Relaxed surfaces of Al6CrO12 (R-3)

Miller indices refer to the conventional cell with roughly a = 8.6 Å, c = 8.1 Å. A slab's termination, or an adsorbate's site, needn't be the most stable one. Unless it was free, the lattice is the bulk crystal's, which may come from another functional.

A (0001) slab (24 Al, 4 Cr and 48 O atoms), relaxed in r2SCAN+rVV10:
76
Lattice="8.4614 0 0 4.2307 7.3278 0 0 0 24.2575" pbc="T T F"
O 7.874 1.388 7.038
O 11.784 6.125 7.038
O 5.726 7.143 7.038
O 9.445 3.504 7.534
O 6.773 4.724 7.534
O 9.166 6.428 7.534
Cr 0 0 7.769
Al 7.66 3.108 7.809
Al 10.401 5.08 7.809
Al 7.323 6.467 7.809
O 3.466 0.982 8.129
O 5.878 2.511 8.129
O 3.348 3.835 8.129
Al 5.318 0.806 8.411
Al 2.27 2.319 8.411
Al 5.104 4.203 8.411
O 9.249 1.381 9.086
O 5.033 5.955 9.086
O 11.103 7.319 9.086
O 7.631 3.604 9.648
O 9.986 4.806 9.648
O 7.767 6.245 9.648
O 5.181 1.171 10.352
O 2.655 2.256 10.352
O 4.857 3.901 10.352
Cr 8.461 4.885 10.495
Al 3.539 0.591 10.873
Al 9.36 1.673 10.9
Al 6.18 2.769 10.873
Al 2.973 3.967 10.873
Al 5.23 5.713 10.9
Al 10.794 7.269 10.9
O 1.792 0.007 11.263
O 7.559 1.548 11.263
O 3.341 5.772 11.263
O 9.399 3.623 11.6
O 6.899 4.704 11.6
O 9.086 6.329 11.6
O 3.606 0.999 12.657
O 5.793 2.624 12.657
O 3.293 3.705 12.657
O 9.351 1.556 12.995
O 5.133 5.779 12.995
O 10.9 7.32 12.995
Al 1.898 0.058 13.358
Al 7.462 1.614 13.358
Al 9.719 3.36 13.385
Al 6.512 4.559 13.385
Al 3.332 5.655 13.358
Al 9.153 6.736 13.385
Cr 4.231 2.443 13.763
O 7.835 3.427 13.906
O 10.037 5.072 13.906
O 7.511 6.156 13.906
O 4.925 1.083 14.609
O 2.706 2.521 14.609
O 5.061 3.724 14.609
O 1.59 0.008 15.172
O 7.659 1.372 15.172
O 3.443 5.947 15.172
Al 7.588 3.125 15.847
Al 10.422 5.009 15.847
Al 7.374 6.521 15.847
O 9.344 3.493 16.129
O 6.814 4.817 16.129
O 9.226 6.346 16.129
Al 5.369 0.86 16.449
Al 2.291 2.248 16.449
Al 5.032 4.22 16.449
Cr 0 0 16.488
O 3.526 0.9 16.724
O 5.919 2.604 16.724
O 3.247 3.824 16.724
O 6.966 0.185 17.22
O 0.908 1.203 17.22
O 4.818 5.94 17.22

A (0001) slab (36 Al, 6 Cr and 72 O atoms), relaxed in r2SCAN+rVV10 with the first 44 atoms held:
114
Lattice="8.4614 0 0 4.2307 7.3278 0 0 0 29.5747" pbc="T T F"
O 9.226 3.575 11.8
O 6.944 4.878 11.8
O 9.214 6.202 11.8
O 3.478 1.125 12.457
O 5.748 2.449 12.457
O 3.466 3.753 12.457
O 9.246 1.53 13.035
O 5.163 5.884 13.035
O 10.975 7.242 13.035
Al 1.954 0.158 13.24
Al 7.347 1.613 13.24
Al 3.391 5.556 13.24
Cr 4.231 2.443 13.458
Al 9.576 3.272 13.676
Al 6.507 4.727 13.676
Al 9.301 6.657 13.676
O 7.677 3.355 13.881
O 10.178 4.971 13.881
O 7.529 6.329 13.881
O 4.995 1.132 14.459
O 2.714 2.436 14.459
O 4.983 3.76 14.459
O 1.517 0.007 15.116
O 7.697 1.31 15.116
O 3.478 6.011 15.116
O 9.394 3.441 15.694
O 6.744 4.8 15.694
O 9.246 6.415 15.694
Al 7.621 3.114 15.898
Al 10.416 5.044 15.898
Al 7.347 6.498 15.898
Cr 0 0 16.117
Al 5.345 0.829 16.335
Al 2.277 2.284 16.335
Al 5.071 4.214 16.335
O 3.446 0.913 16.539
O 5.948 2.528 16.539
O 3.298 3.887 16.539
O 9.214 1.317 17.118
O 4.995 6.017 17.118
O 11.175 7.321 17.118
O 7.709 3.568 17.774
O 9.978 4.892 17.774
O 7.697 6.196 17.774
O 7.818 1.373 7.013
O 11.825 6.084 7.013
O 5.742 7.199 7.013
O 9.541 3.601 7.613
O 6.81 4.592 7.613
O 9.033 6.462 7.613
Cr 0 0 7.699
Al 7.83 3.041 8.052
Al 10.375 5.26 8.052
Al 7.18 6.354 8.052
O 3.351 0.986 8.45
O 5.932 2.409 8.45
O 3.409 3.933 8.45
Al 5.255 0.703 8.484
Al 2.212 2.425 8.484
Al 5.225 4.2 8.484
O 9.09 1.537 9.042
O 5.248 6.015 9.042
O 11.047 7.104 9.042
O 7.635 3.6 9.83
O 9.988 4.813 9.83
O 7.761 6.243 9.83
O 5.137 0.998 10.374
O 2.527 2.38 10.374
O 5.028 3.949 10.374
Al 3.368 0.688 10.597
Al 6.182 2.572 10.597
Al 3.143 4.067 10.597
Al 9.264 1.756 10.92
Cr 8.461 4.885 10.861
Al 5.35 5.755 10.92
Al 10.77 7.144 10.92
O 1.698 0.115 11.194
O 7.512 1.413 11.194
O 3.482 5.8 11.194
O 5.18 1.03 18.38
O 2.533 2.327 18.38
O 4.98 3.971 18.38
Al 3.429 0.687 18.655
Al 6.152 2.626 18.655
Al 3.111 4.015 18.655
Cr 8.461 4.885 18.714
Al 9.324 1.755 18.978
Al 5.319 5.703 18.978
Al 10.741 7.198 18.978
O 1.704 0.063 19.201
O 7.555 1.444 19.201
O 3.433 5.821 19.201
O 9.162 3.527 19.745
O 6.935 4.958 19.745
O 9.287 6.171 19.745
O 3.602 0.905 20.533
O 5.876 2.667 20.533
O 3.214 3.756 20.533
Al 2.019 0.018 21.091
O 6.76 0.033 21.125
O 0.879 1.457 21.125
Al 7.437 1.74 21.091
Al 3.236 5.57 21.091
O 5.053 5.838 21.125
Al 9.743 3.416 21.523
Al 6.548 4.51 21.523
Al 9.093 6.73 21.523
Cr 4.231 2.443 21.876
O 7.89 3.308 21.961
O 10.113 5.179 21.961
O 7.382 6.169 21.961
O 4.874 1.069 22.562
O 2.72 2.572 22.562
O 5.098 3.687 22.562
